Relaxed surfaces of Zr2TiO6 (P42/mnm)

Miller indices refer to the conventional cell with roughly a = 4.8 Å, c = 9.5 Å. A slab's termination, or an adsorbate's site, needn't be the most stable one. Unless it was free, the lattice is the bulk crystal's, which may come from another functional.

A (100) slab with H added as an adsorbate (1 H, 48 O, 8 Ti and 16 Zr atoms, net moment 0.4 μB), relaxed in r2SCAN with the first 24 atoms held:
73
Lattice="-9.5525 0 0 -4.7763 -9.4725 0 0 0 24.1217" pbc="T T F"
O -9.013 -4.735 6.157
O -4.242 -4.736 6.156
O -13.523 -8.017 6.317
O -8.746 -8.017 6.316
O -8.752 -1.453 6.312
O -3.975 -1.453 6.313
Zr -9.409 -6.359 7.23
Zr -4.634 -6.359 7.231
Zr -9.409 -3.112 7.231
Zr -4.632 -3.111 7.231
Ti -9.303 -9.471 7.262
Ti -9.304 0.001 7.263
O -10.582 -7.959 8.025
O -5.806 -7.959 8.026
O -5.804 -1.516 8.029
O -1.027 -1.515 8.029
O -10.644 -4.737 8.166
O -5.867 -4.737 8.167
O -8.104 -6.24 8.714
O -3.327 -6.239 8.713
O -8.103 -3.233 8.713
O -3.325 -3.233 8.713
O -8.15 -0.001 8.696
O -3.374 -0.001 8.697
Zr -11.818 -7.877 9.608
Zr -7.083 -7.899 9.6
Ti -11.801 -4.734 9.584
Ti -7.065 -4.703 9.56
Zr -7.033 -1.577 9.63
Zr -2.267 -1.592 9.629
O -6.127 -9.462 10.546
O -10.974 -6.214 10.503
O -6.211 -6.218 10.475
O -10.977 -3.264 10.5
O -6.197 -3.263 10.5
O -10.914 -9.465 10.564
O -13.323 -7.948 11.147
O -8.573 -7.918 11.123
O -3.721 -4.75 11.113
O -8.521 -4.744 11.089
O -8.589 -1.505 11.109
O -3.797 -1.535 11.103
Zr -4.738 -6.326 11.864
Zr -9.438 -6.329 12.037
Zr -9.428 -3.146 12.004
Zr -4.635 -3.126 12.029
Ti -9.482 -9.466 12.059
Ti -9.457 -0.003 12.05
O -5.765 -7.953 12.85
O -10.551 -7.903 12.941
O -10.586 -4.729 12.941
O -5.793 -4.727 12.882
O -5.742 -1.56 12.935
O -0.962 -1.516 12.9
O -13.055 -9.471 13.523
O -3.486 -0.004 13.513
O -8.205 -3.229 13.597
O -8.23 -6.224 13.694
O -3.421 -3.238 13.674
O -3.73 -6.277 13.812
Ti -6.916 -4.745 14.319
Zr -11.817 -7.909 14.437
Zr -7.026 -7.857 14.354
H -4.492 -6.183 14.44
Ti -11.672 -4.635 14.416
Zr -7.041 -1.65 14.403
Zr -2.246 -1.571 14.391
O -6.147 -6.208 15.163
O -11.279 -6.172 15.324
O -6.393 -3.316 15.323
O -11.06 -3.23 15.329
O -6.551 -9.442 15.457
O -6.56 -0.014 15.478

A (100) slab with H added as an adsorbate (1 H, 48 O, 8 Ti and 16 Zr atoms, net moment 1 μB), relaxed in r2SCAN with the first 24 atoms held:
73
Lattice="-9.5525 0 0 -4.7763 -9.4725 0 0 0 24.1217" pbc="T T F"
O -9.013 -4.735 6.157
O -4.242 -4.736 6.156
O -13.523 -8.017 6.317
O -8.746 -8.017 6.316
O -8.752 -1.453 6.312
O -3.975 -1.453 6.313
Zr -9.409 -6.359 7.23
Zr -4.634 -6.359 7.231
Zr -9.409 -3.112 7.231
Zr -4.632 -3.111 7.231
Ti -9.303 -9.471 7.262
Ti -9.304 0.001 7.263
O -10.582 -7.959 8.025
O -5.806 -7.959 8.026
O -5.804 -1.516 8.029
O -1.027 -1.515 8.029
O -10.644 -4.737 8.166
O -5.867 -4.737 8.167
O -8.104 -6.24 8.714
O -3.327 -6.239 8.713
O -8.103 -3.233 8.713
O -3.325 -3.233 8.713
O -8.15 -0.001 8.696
O -3.374 -0.001 8.697
Zr -11.814 -7.885 9.599
Zr -7.092 -7.84 9.594
Ti -11.796 -4.745 9.609
Ti -7.021 -4.724 9.607
Zr -7.037 -1.584 9.602
Zr -2.316 -1.629 9.594
O -10.988 -6.23 10.512
O -6.18 -6.211 10.486
O -10.956 -3.262 10.486
O -6.212 -3.242 10.514
O -1.325 0 10.52
O -10.906 -9.471 10.557
O -8.531 -7.942 11.118
O -8.518 -4.741 11.071
O -3.744 -4.729 11.069
O -3.754 -1.53 11.122
O -13.342 -8.023 11.16
O -8.566 -1.45 11.159
Ti -0.01 0 11.836
Zr -9.425 -6.365 12.023
Zr -4.627 -6.296 12.025
Zr -9.403 -3.176 12.027
Zr -4.65 -3.107 12.024
Ti -9.499 -9.472 12.096
O -5.764 -7.955 12.809
O -0.985 -1.518 12.812
O -5.752 -4.758 12.942
O -10.529 -4.715 12.941
O -10.555 -7.897 12.957
O -5.78 -1.574 12.957
O -3.419 -6.255 13.629
O -8.183 -6.229 13.605
O -8.197 -3.22 13.634
O -3.406 -3.245 13.606
O -3.519 -0.001 13.643
O -13.275 -9.471 13.702
Zr -7.002 -7.876 14.335
Zr -2.225 -1.598 14.337
H -9.262 0 14.325
Ti -6.909 -4.784 14.37
Ti -11.686 -4.69 14.37
Zr -11.776 -7.785 14.483
Zr -6.999 -1.688 14.484
O -6.357 -6.231 15.313
O -11.131 -3.243 15.313
O -1.425 0 15.255
O -11.148 -6.138 15.377
O -6.365 -3.335 15.374
O -6.626 0 15.485

A (100) slab with H added as an adsorbate (1 H, 48 O, 8 Ti and 16 Zr atoms, net moment 1 μB), relaxed in r2SCAN with the first 24 atoms held:
73
Lattice="-9.5525 0 0 -4.7763 -9.4725 0 0 0 24.1217" pbc="T T F"
O -9.013 -4.735 6.157
O -4.242 -4.736 6.156
O -13.523 -8.017 6.317
O -8.746 -8.017 6.316
O -8.752 -1.453 6.312
O -3.975 -1.453 6.313
Zr -9.409 -6.359 7.23
Zr -4.634 -6.359 7.231
Zr -9.409 -3.112 7.231
Zr -4.632 -3.111 7.231
Ti -9.303 -9.471 7.262
Ti -9.304 0.001 7.263
O -10.582 -7.959 8.025
O -5.806 -7.959 8.026
O -5.804 -1.516 8.029
O -1.027 -1.515 8.029
O -10.644 -4.737 8.166
O -5.867 -4.737 8.167
O -8.104 -6.24 8.714
O -3.327 -6.239 8.713
O -8.103 -3.233 8.713
O -3.325 -3.233 8.713
O -8.15 -0.001 8.696
O -3.374 -0.001 8.697
Zr -11.812 -7.884 9.608
Zr -7.066 -7.883 9.619
Ti -11.825 -4.745 9.576
Ti -7.049 -4.724 9.576
Zr -7.036 -1.586 9.611
Zr -2.289 -1.586 9.621
O -11.001 -6.217 10.516
O -6.209 -6.212 10.494
O -10.985 -3.26 10.494
O -6.225 -3.255 10.518
O -10.932 -9.471 10.57
O -1.345 0.001 10.573
O -13.364 -7.996 11.139
O -8.569 -7.921 11.092
O -8.539 -4.742 11.062
O -3.763 -4.728 11.06
O -3.793 -1.551 11.095
O -8.588 -1.477 11.141
Zr -9.421 -6.352 12.019
Zr -4.69 -6.299 11.954
Zr -9.467 -3.172 11.957
Zr -4.646 -3.119 12.02
Ti -9.445 0.001 12.018
Ti -9.496 -9.471 12.077
O -5.707 -7.968 12.904
O -0.931 -1.505 12.905
O -10.549 -7.883 12.966
O -5.764 -4.757 12.954
O -10.542 -4.717 12.954
O -5.775 -1.587 12.965
O -8.265 -0.001 13.538
O -8.186 -6.24 13.63
O -3.433 -6.217 13.556
O -8.212 -3.258 13.561
O -3.411 -3.235 13.631
O -3.495 0 13.555
Zr -11.926 -7.749 14.32
Zr -7.149 -1.725 14.321
Zr -7.017 -7.88 14.38
Ti -6.918 -4.793 14.378
Ti -11.695 -4.681 14.378
Zr -2.242 -1.593 14.38
O -6.345 -6.219 15.332
O -11.12 -3.254 15.33
O -11.251 -6.189 15.361
O -6.468 -3.284 15.358
O -1.768 0 15.477
O -6.75 0 15.631
H -6.313 -0.001 16.485

A (100) slab with H added as an adsorbate (1 H, 48 O, 8 Ti and 16 Zr atoms, net moment 1 μB), relaxed in r2SCAN with the first 24 atoms held:
73
Lattice="-9.5525 0 0 -4.7763 -9.4725 0 0 0 24.1217" pbc="T T F"
O -9.013 -4.735 6.157
O -4.242 -4.736 6.156
O -13.523 -8.017 6.317
O -8.746 -8.017 6.316
O -8.752 -1.453 6.312
O -3.975 -1.453 6.313
Zr -9.409 -6.359 7.23
Zr -4.634 -6.359 7.231
Zr -9.409 -3.112 7.231
Zr -4.632 -3.111 7.231
Ti -9.303 -9.471 7.262
Ti -9.304 0.001 7.263
O -10.582 -7.959 8.025
O -5.806 -7.959 8.026
O -5.804 -1.516 8.029
O -1.027 -1.515 8.029
O -10.644 -4.737 8.166
O -5.867 -4.737 8.167
O -8.104 -6.24 8.714
O -3.327 -6.239 8.713
O -8.103 -3.233 8.713
O -3.325 -3.233 8.713
O -8.15 -0.001 8.696
O -3.374 -0.001 8.697
Zr -11.828 -7.871 9.608
Zr -7.06 -7.891 9.608
Ti -11.811 -4.731 9.588
Ti -7.053 -4.729 9.571
Zr -7.055 -1.587 9.611
Zr -2.271 -1.59 9.623
O -10.99 -6.213 10.513
O -6.221 -6.215 10.501
O -10.984 -3.259 10.512
O -6.214 -3.256 10.508
O -6.145 -9.469 10.571
O -6.147 0.001 10.568
O -13.37 -7.961 11.096
O -8.595 -7.948 11.089
O -8.533 -4.733 11.079
O -3.757 -4.735 11.066
O -8.586 -1.514 11.116
O -3.799 -1.526 11.113
Zr -4.694 -6.331 11.948
Ti -14.236 -9.466 12.045
Ti -9.505 -9.468 12.011
Zr -9.418 -6.341 12.008
Zr -9.423 -3.142 12.007
Zr -4.662 -3.142 11.995
O -10.514 -7.928 12.939
O -5.721 -7.927 12.931
O -5.761 -4.738 12.941
O -5.726 -1.548 12.931
O -0.961 -1.531 12.93
O -10.566 -4.738 12.954
O -13.033 -9.457 13.501
O -8.261 -9.448 13.497
O -8.195 -6.238 13.615
O -3.419 -6.235 13.569
O -8.228 -3.232 13.635
O -3.4 -3.242 13.618
Ti -11.826 -4.838 14.243
Zr -2.352 -1.513 14.301
Zr -11.813 -7.886 14.405
Zr -7.018 -7.822 14.409
Ti -6.921 -4.73 14.363
Zr -7.036 -1.625 14.392
O -11.217 -6.15 15.325
O -6.38 -6.174 15.348
O -6.393 -3.278 15.338
O -1.782 -3.27 15.474
O -6.579 -0.006 15.477
O -1.799 -0.01 15.455
H -10.764 -3.412 16.233

A (100) slab (48 O, 8 Ti and 16 Zr atoms), relaxed in r2SCAN with the first 24 atoms held:
72
Lattice="-9.5525 0 0 -4.7763 -9.4725 0 0 0 24.1217" pbc="T T F"
O -9.013 -4.735 6.157
O -4.242 -4.736 6.156
O -13.523 -8.017 6.317
O -8.746 -8.017 6.316
O -8.752 -1.453 6.312
O -3.975 -1.453 6.313
Zr -9.409 -6.359 7.23
Zr -4.634 -6.359 7.231
Zr -9.409 -3.112 7.231
Zr -4.632 -3.111 7.231
Ti -9.303 -9.471 7.262
Ti -9.304 0.001 7.263
O -10.582 -7.959 8.025
O -5.806 -7.959 8.026
O -5.804 -1.516 8.029
O -1.027 -1.515 8.029
O -10.644 -4.737 8.166
O -5.867 -4.737 8.167
O -8.104 -6.24 8.714
O -3.327 -6.239 8.713
O -8.103 -3.233 8.713
O -3.325 -3.233 8.713
O -8.15 -0.001 8.696
O -3.374 -0.001 8.697
Zr -11.82 -7.884 9.607
Zr -7.044 -7.884 9.608
Ti -11.816 -4.735 9.586
Ti -7.04 -4.734 9.586
Zr -7.043 -1.586 9.61
Zr -2.268 -1.586 9.61
O -10.999 -6.219 10.511
O -6.223 -6.219 10.511
O -10.998 -3.253 10.512
O -6.222 -3.253 10.512
O -10.928 -9.471 10.557
O -6.152 -9.471 10.557
O -13.387 -7.99 11.108
O -8.611 -7.99 11.108
O -8.54 -4.735 11.063
O -3.764 -4.734 11.062
O -8.61 -1.482 11.11
O -3.834 -1.483 11.108
Ti -14.205 -9.47 12.033
Ti -9.429 -9.47 12.034
Zr -9.431 -6.322 12.01
Zr -4.654 -6.321 12.009
Zr -9.432 -3.148 12.013
Zr -4.655 -3.147 12.013
O -10.49 -7.97 12.906
O -5.714 -7.97 12.907
O -10.537 -4.737 12.924
O -5.761 -4.737 12.924
O -5.716 -1.502 12.906
O -0.939 -1.502 12.907
O -13.031 -9.471 13.454
O -3.48 -0.001 13.454
O -8.191 -6.251 13.591
O -3.415 -6.251 13.591
O -8.194 -3.223 13.595
O -3.417 -3.223 13.594
Zr -11.797 -7.849 14.388
Zr -7.02 -7.847 14.389
Ti -11.691 -4.736 14.358
Ti -6.915 -4.734 14.357
Zr -7.023 -1.622 14.387
Zr -2.246 -1.622 14.388
O -11.14 -6.189 15.308
O -6.363 -6.189 15.307
O -11.137 -3.281 15.304
O -6.358 -3.28 15.303
O -6.628 0.001 15.463
O -1.852 0.001 15.463

A (001) slab (36 O, 6 Ti and 12 Zr atoms), relaxed in r2SCAN:
54
Lattice="4.7763 0 0 0 9.5525 0 0 0 29.2088" pbc="T T F"
O 1.069 5.936 7.464
O 3.74 8.394 7.487
Ti 2.407 7.168 7.846
O 3.455 1.464 9.035
O 1.299 3.291 9.024
Zr 0.249 4.911 9.024
O 3.257 6.156 9.078
O 1.536 8.175 9.079
Zr 4.54 9.422 9.076
Zr 2.37 2.373 10.432
O 0.929 0.845 10.719
O 3.838 3.922 10.686
O 0.906 5.717 10.7
O 3.878 8.598 10.734
Zr 2.364 7.19 10.868
Ti 0.01 0.143 12.249
O 3.382 1.407 12.208
O 1.38 3.354 12.183
Ti 4.737 4.644 12.158
O 3.375 6.199 12.282
O 1.42 8.144 12.319
O 0.897 0.921 13.747
O 3.86 3.854 13.673
O 0.941 5.676 13.69
Zr 2.349 2.414 13.772
O 3.867 8.663 13.767
Zr 2.43 7.141 13.918
Zr 0.042 4.799 15.291
O 1.479 3.278 15.442
Zr 4.737 9.526 15.437
O 3.285 1.467 15.462
O 3.33 6.265 15.519
O 1.472 8.087 15.536
O 3.808 3.796 16.89
O 0.987 5.742 16.927
O 0.994 0.981 17.001
Ti 2.399 2.246 16.96
O 3.769 8.586 17.026
Ti 2.349 7.296 17.051
Zr 4.752 4.75 18.341
O 3.317 1.543 18.49
O 1.49 3.343 18.475
O 3.294 6.224 18.509
O 1.45 8.018 18.522
Zr 4.758 0.015 18.777
Zr 2.152 2.518 20.133
O 3.924 3.766 20.13
O 0.869 5.785 20.131
O 1.067 0.924 20.174
Zr 2.637 7.029 20.184
O 3.687 8.649 20.184
Ti 0.019 4.773 21.362
O 1.352 3.546 21.722
O 3.457 6.005 21.744

A (001) slab with TiO2 beyond the crystal's formula (32 O, 6 Ti and 10 Zr atoms), relaxed in r2SCAN:
48
Lattice="4.7763 0 0 0 9.5525 0 0 0 27.6413" pbc="T T F"
O 3.233 1.356 7.638
O 1.543 8.196 7.638
Zr 0 0 7.792
O 0.894 1.031 9.141
Ti 2.627 2.247 9.14
O 3.657 3.712 9.077
O 1.119 5.841 9.077
Ti 2.15 7.306 9.14
O 3.882 8.521 9.141
Zr 0 4.776 10.357
O 1.432 3.248 10.533
O 3.345 6.305 10.533
O 3.282 1.419 10.649
O 1.494 8.134 10.649
Zr 0 0 10.898
Zr 2.28 2.52 12.241
O 3.851 3.909 12.241
O 0.926 5.643 12.241
Zr 2.496 7.032 12.241
O 0.92 0.936 12.404
O 3.856 8.617 12.404
Ti 0 4.776 13.646
O 3.38 1.413 13.775
O 1.396 8.14 13.775
O 1.396 3.363 13.866
O 3.38 6.189 13.866
Ti 0 0 13.996
O 3.856 3.841 15.238
O 0.92 5.712 15.238
O 0.926 0.867 15.401
Zr 2.496 2.256 15.4
Zr 2.28 7.296 15.4
O 3.851 8.685 15.401
Zr 0 4.776 16.743
O 1.494 3.357 16.992
O 3.282 6.195 16.992
O 3.345 1.528 17.108
O 1.432 8.024 17.108
Zr 0 0 17.284
Ti 2.15 2.529 18.501
O 3.882 3.745 18.5
O 0.894 5.807 18.5
Ti 2.627 7.023 18.501
O 1.119 1.064 18.565
O 3.657 8.488 18.565
Zr 0 4.776 19.849
O 1.543 3.42 20.003
O 3.233 6.132 20.003

A (001) slab with TiO2 beyond the crystal's formula (14 O, 3 Ti and 4 Zr atoms), relaxed in r2SCAN:
21
Lattice="4.7763 0 0 0 4.7763 0 0 0 24.4725" pbc="T T F"
O 1.297 1.297 7.484
O 3.479 3.479 7.484
Ti 0 0 7.777
Zr 2.388 2.388 8.841
O 3.857 0.919 9.04
O 0.919 3.857 9.04
Zr 0 0 10.726
O 1.487 1.487 10.702
O 3.29 3.29 10.702
O 3.801 0.975 12.236
Ti 2.388 2.388 12.236
O 0.975 3.801 12.236
Zr 0 0 13.747
O 1.487 1.487 13.771
O 3.29 3.29 13.771
O 3.857 0.919 15.432
O 0.919 3.857 15.432
Zr 2.388 2.388 15.632
Ti 0 0 16.696
O 1.297 1.297 16.988
O 3.479 3.479 16.988

A (001) slab (36 O, 6 Ti and 12 Zr atoms), relaxed in r2SCAN:
54
Lattice="6.7547 0 0 0 6.7547 0 0 0 29.2088" pbc="T T F"
O 2.581 3.345 7.357
O 0.266 1.496 7.7
O 0.307 5.103 7.663
Ti 0.814 3.297 7.8
Zr 6.463 6.651 8.728
O 4.503 6.55 8.906
O 5.485 3.363 9.004
Zr 3.506 3.472 9.123
O 1.41 3.303 9.522
O 6.521 1.147 10.651
O 3.537 2.092 10.667
Zr 6.508 3.252 10.742
O 6.692 5.428 10.679
Zr 3.827 0.047 10.78
O 3.44 4.709 10.773
O 2.101 0.041 12.029
Ti 0.177 6.635 12.061
O 1.374 3.281 12.216
Ti 3.227 3.397 12.254
O 5.355 3.335 12.426
O 4.843 6.723 12.456
O 0.194 5.416 13.625
O 3.293 2.078 13.748
O 3.258 4.665 13.669
O 0.172 1.231 13.77
Zr 3.237 0.013 13.856
Zr 0.041 3.283 13.926
Zr 6.695 6.615 15.27
Zr 3.427 3.401 15.373
O 4.63 6.649 15.426
O 5.482 3.542 15.479
O 1.317 3.531 15.584
O 2.066 6.617 15.551
O 6.749 1.443 16.744
O 3.404 1.944 16.813
O 3.448 4.73 17.023
Ti 3.358 6.587 16.973
Ti 0.105 3.542 17.136
O 6.706 5.456 17.147
O 2.045 0.037 18.444
Zr 6.709 0.402 18.391
O 4.647 0.121 18.533
Zr 3.486 3.095 18.516
O 1.308 3.281 18.533
O 5.58 3.154 18.566
O 3.427 4.752 19.712
Zr 3.283 0.084 20.098
O 3.378 2.061 20.235
O 0.156 1.091 20.278
Zr 0.069 3.045 20.472
Ti 3.428 4.156 21.441
O 1.626 3.641 21.544
O 5.228 3.604 21.519
O 3.386 5.925 21.872

A (001) slab with TiO6 beyond the crystal's formula (18 O, 3 Ti and 4 Zr atoms), relaxed in r2SCAN:
25
Lattice="4.7763 0 0 0 4.7763 0 0 0 27.4569" pbc="T T F"
O 1.945 1.945 7.124
O 2.832 2.832 7.124
O 3.709 1.068 9.046
O 1.068 3.709 9.046
Ti 2.388 2.388 9.177
Zr 0 0 10.386
O 1.469 1.469 10.518
O 3.308 3.308 10.518
O 3.87 0.907 12.223
Zr 2.388 2.388 12.187
O 0.907 3.87 12.223
Ti 0 0 13.728
O 1.411 1.411 13.728
O 3.365 3.365 13.728
O 3.87 0.907 15.234
O 0.907 3.87 15.234
Zr 2.388 2.388 15.27
O 1.469 1.469 16.939
O 3.308 3.308 16.939
Zr 0 0 17.071
Ti 2.388 2.388 18.28
O 3.709 1.068 18.411
O 1.068 3.709 18.411
O 1.945 1.945 20.333
O 2.832 2.832 20.333

A (001) slab with TiO6 beyond the crystal's formula (18 O, 3 Ti and 4 Zr atoms, net moment 4 μB), relaxed in r2SCAN:
25
Lattice="4.7763 0 0 0 4.7763 0 0 0 27.4569" pbc="T T F"
O 1.961 1.961 6.472
O 2.816 2.816 6.472
O 3.688 1.088 8.982
O 1.088 3.688 8.982
Ti 2.388 2.388 9.265
Zr 0 0 10.34
O 1.47 1.47 10.532
O 3.306 3.306 10.532
O 3.874 0.902 12.195
Zr 2.388 2.388 12.217
O 0.902 3.874 12.195
Ti 0 0 13.728
O 1.412 1.412 13.728
O 3.364 3.364 13.728
Zr 2.388 2.388 15.24
O 3.874 0.902 15.262
O 0.902 3.874 15.262
O 1.47 1.47 16.925
O 3.306 3.306 16.925
Zr 0 0 17.117
Ti 2.388 2.388 18.192
O 3.688 1.088 18.475
O 1.088 3.688 18.475
O 1.961 1.961 20.985
O 2.816 2.816 20.985

A (110) slab (48 O, 8 Ti and 16 Zr atoms), relaxed in r2SCAN:
72
Lattice="6.7547 0 0 0 9.4725 0 0 0 27.9" pbc="T T F"
O 0 0 7.446
O 0 3.272 7.47
O 0 6.2 7.47
Ti 0 4.736 8.525
Zr 0 1.603 8.57
Zr 0 7.869 8.57
O 2.072 4.736 8.705
O 4.682 4.736 8.705
O 2.132 1.47 8.768
O 4.623 1.47 8.768
O 2.132 8.003 8.768
O 4.623 8.003 8.768
Ti 3.377 0 9.139
Zr 3.377 3.144 9.062
Zr 3.377 6.329 9.062
O 0 3.214 10.056
O 0 6.258 10.056
O 0 0 10.2
O 3.377 0 10.933
O 3.377 3.208 11.002
O 3.377 6.265 11.002
Ti 0 0 12.004
Zr 0 3.148 12.027
Zr 0 6.324 12.027
O 1.296 1.498 12.225
O 5.459 1.498 12.225
O 1.401 4.736 12.205
O 5.354 4.736 12.205
O 1.296 7.974 12.225
O 5.459 7.974 12.225
Ti 3.377 4.736 12.422
Zr 3.377 1.593 12.454
Zr 3.377 7.879 12.454
O 3.377 3.278 13.612
O 3.377 6.195 13.612
O 3.377 0 13.677
O 0 0 14.223
O 0 3.278 14.288
O 0 6.195 14.288
Zr 0 1.593 15.446
Zr 0 7.879 15.446
Ti 0 4.736 15.478
O 2.081 1.498 15.675
O 4.673 1.498 15.675
O 1.976 4.736 15.695
O 4.778 4.736 15.695
O 2.081 7.974 15.675
O 4.673 7.974 15.675
Ti 3.377 0 15.896
Zr 3.377 3.148 15.873
Zr 3.377 6.324 15.873
O 0 3.208 16.898
O 0 6.265 16.898
O 0 0 16.967
O 3.377 0 17.7
O 3.377 3.214 17.844
O 3.377 6.258 17.844
Ti 0 0 18.761
Zr 0 3.144 18.837
Zr 0 6.329 18.837
O 1.246 1.47 19.132
O 5.509 1.47 19.132
O 1.246 8.003 19.132
O 5.509 8.003 19.132
O 1.305 4.736 19.195
O 5.45 4.736 19.195
Zr 3.377 1.603 19.33
Zr 3.377 7.869 19.33
Ti 3.377 4.736 19.375
O 3.377 3.272 20.43
O 3.377 6.2 20.43
O 3.377 0 20.454

A (103) slab (48 O, 8 Ti and 16 Zr atoms), relaxed in r2SCAN:
72
Lattice="4.7763 0 0 0 17.1768 0 0 0 24.6788" pbc="T T F"
O 3.402 0.756 7.547
O 3.762 9.344 7.547
O 3.93 3.666 7.714
O 3.578 6.386 7.679
O 3.234 12.254 7.714
O 3.586 14.975 7.679
Zr 2.645 7.954 8.44
Zr 4.519 16.542 8.44
Zr 2.626 2.32 8.463
Ti 4.612 5.12 8.518
Zr 4.538 10.908 8.463
Ti 2.552 13.709 8.518
O 1.492 4.068 9.112
O 0.986 6.833 9.118
O 0.896 12.657 9.112
O 1.403 15.421 9.118
O 0.922 1.167 9.266
O 1.466 9.755 9.266
O 3.911 5.28 10.226
O 3.253 13.869 10.226
O 3.38 2.429 10.286
O 3.327 8.23 10.285
O 3.784 11.018 10.286
O 3.837 16.819 10.285
Ti 0.141 1.26 10.961
Zr 2.286 4.156 11.01
Zr 0.159 7.02 10.975
Ti 2.247 9.848 10.961
Zr 0.102 12.745 11.01
Zr 2.23 15.608 10.975
O 1.421 0.108 11.841
O 0.894 2.835 11.76
O 0.967 8.696 11.841
O 1.494 11.423 11.76
O 1.501 5.8 11.92
O 0.887 14.389 11.92
O 3.889 1.283 12.759
O 3.809 6.976 12.838
O 3.276 9.871 12.759
O 3.355 15.564 12.838
O 3.282 4.248 12.919
O 3.882 12.837 12.919
Zr 2.547 0.063 13.704
Zr 4.674 2.927 13.669
Ti 2.529 5.823 13.718
Zr 4.618 8.652 13.704
Zr 2.49 11.515 13.669
Ti 4.635 14.412 13.718
O 0.992 4.654 14.393
O 1.449 7.441 14.394
O 1.396 13.242 14.393
O 0.939 16.03 14.394
O 1.523 1.803 14.453
O 0.865 10.391 14.453
O 3.31 5.916 15.413
O 3.855 14.504 15.413
O 3.374 0.25 15.561
O 3.88 3.015 15.567
O 3.791 8.839 15.561
O 3.284 11.603 15.567
Ti 2.224 1.963 16.161
Zr 0.238 4.763 16.215
Zr 2.131 7.718 16.239
Ti 0.164 10.551 16.161
Zr 2.15 13.352 16.215
Zr 0.257 16.306 16.239
O 1.19 0.697 17
O 1.542 3.417 16.965
O 1.198 9.285 17
O 0.846 12.006 16.965
O 1.014 6.327 17.132
O 1.374 14.915 17.132

A (205) slab (84 O, 14 Ti and 28 Zr atoms), relaxed in r2SCAN:
126
Lattice="4.7763 0 0 0 30.4834 0 0 0 26.3993" pbc="T T F"
O 3.339 2.389 7.579
O 3.404 30.059 7.86
O 3.759 27.081 7.955
O 3.617 24.134 8.323
Zr 4.637 3.63 8.49
Ti 2.586 0.99 8.581
O 3.427 18.515 8.634
O 3.957 21.423 8.575
O 0.635 5.472 8.697
Zr 4.591 28.672 8.763
O 3.605 15.58 8.998
Zr 2.672 25.746 8.97
O 1.308 2.581 9.23
O 3.252 12.874 9.23
O 3.796 9.929 9.335
Ti 4.642 22.934 9.264
O 1.021 30.415 9.272
Zr 2.651 20.143 9.428
Zr 4.539 17.197 9.636
O 3.372 6.978 9.736
O 1.019 24.681 9.734
O 1.483 27.584 9.652
Ti 2.574 14.38 9.936
O 1.517 21.934 9.939
O 3.802 4.196 10.147
Zr 4.548 11.588 10.095
O 3.407 1.362 10.188
Ti 4.748 6.017 10.327
O 0.947 19.059 10.32
Zr 2.597 8.705 10.36
O 1.424 16.139 10.4
O 3.798 28.962 10.546
O 0.92 13.388 10.612
O 3.366 26.176 10.78
Zr 2.269 3.093 11.038
O 0.896 7.603 11.033
O 1.489 10.53 10.966
O 3.935 23.23 10.953
Zr 0.134 0.23 11.15
O 3.406 20.396 11.237
Ti 2.273 27.828 11.346
O 3.86 17.622 11.454
O 1.457 4.806 11.588
O 3.275 14.685 11.626
Zr 0.185 25.015 11.57
Zr 2.314 22.17 11.827
O 3.793 11.865 11.89
O 0.926 1.893 11.998
Ti 0.165 19.284 12
O 1.514 29.45 12.005
O 3.307 9.07 12.161
Zr 2.25 16.469 12.234
O 3.897 6.104 12.345
O 0.997 26.751 12.303
Zr 0.122 13.611 12.493
O 1.526 23.878 12.607
Ti 2.25 10.712 12.688
O 0.919 20.917 12.677
O 3.357 3.212 12.821
O 3.871 0.481 13.011
Zr 0.091 7.742 13.006
O 1.445 18.209 12.973
O 3.303 27.999 13.115
O 0.914 15.331 13.284
Zr 2.479 5.105 13.393
O 1.483 12.366 13.389
O 3.833 25.121 13.426
O 0.969 9.635 13.578
Ti 4.638 2.135 13.711
O 3.307 22.413 13.722
O 3.914 19.452 13.793
Zr 2.51 29.719 13.907
O 1.509 6.743 14.054
O 3.386 16.579 14.096
O 0.919 3.777 14.239
Zr 4.638 26.861 14.165
O 3.314 10.954 14.401
O 3.902 13.88 14.394
Ti 2.553 24.046 14.399
O 1.405 0.982 14.509
Zr 4.702 21.16 14.572
O 3.845 8.041 14.811
Zr 2.573 18.315 14.829
O 0.887 28.645 14.773
O 1.472 25.708 14.945
Ti 4.661 15.502 15.054
Zr 2.522 12.616 15.25
O 1.018 22.934 15.162
O 3.877 2.317 15.433
O 3.284 5.244 15.367
Zr 4.657 9.754 15.362
O 1.547 20.1 15.447
O 0.978 17.155 15.62
O 3.308 29.942 15.787
O 1.41 14.368 15.853
Zr 0.209 4.142 16.039
O 3.812 27.191 15.999
Ti 2.36 6.829 16.072
O 3.335 24.271 16.08
O 1.019 11.485 16.212
Zr 2.16 1.259 16.304
O 1.414 8.65 16.252
O 3.906 21.396 16.46
Ti 0.185 28.95 16.463
O 0.984 5.869 16.663
O 3.872 15.746 16.748
O 3.407 18.649 16.666
Zr 2.151 26.133 16.764
Zr 0.263 23.187 16.971
O 1.408 2.917 17.064
O 3.409 12.915 17.127
Ti 2.254 20.396 17.135
O 3.696 10.266 17.169
O 0.864 30.456 17.17
Zr 0.283 17.584 17.429
O 1.216 27.75 17.401
Zr 2.203 14.658 17.637
O 3.023 7.375 17.702
Ti 0.198 11.857 17.818
O 1.568 21.907 17.825
O 1.038 24.815 17.766
Zr 2.249 9.217 17.909
O 1.229 19.196 18.076
O 1.371 16.249 18.444
O 1.016 13.271 18.539
O 0.951 10.458 18.821
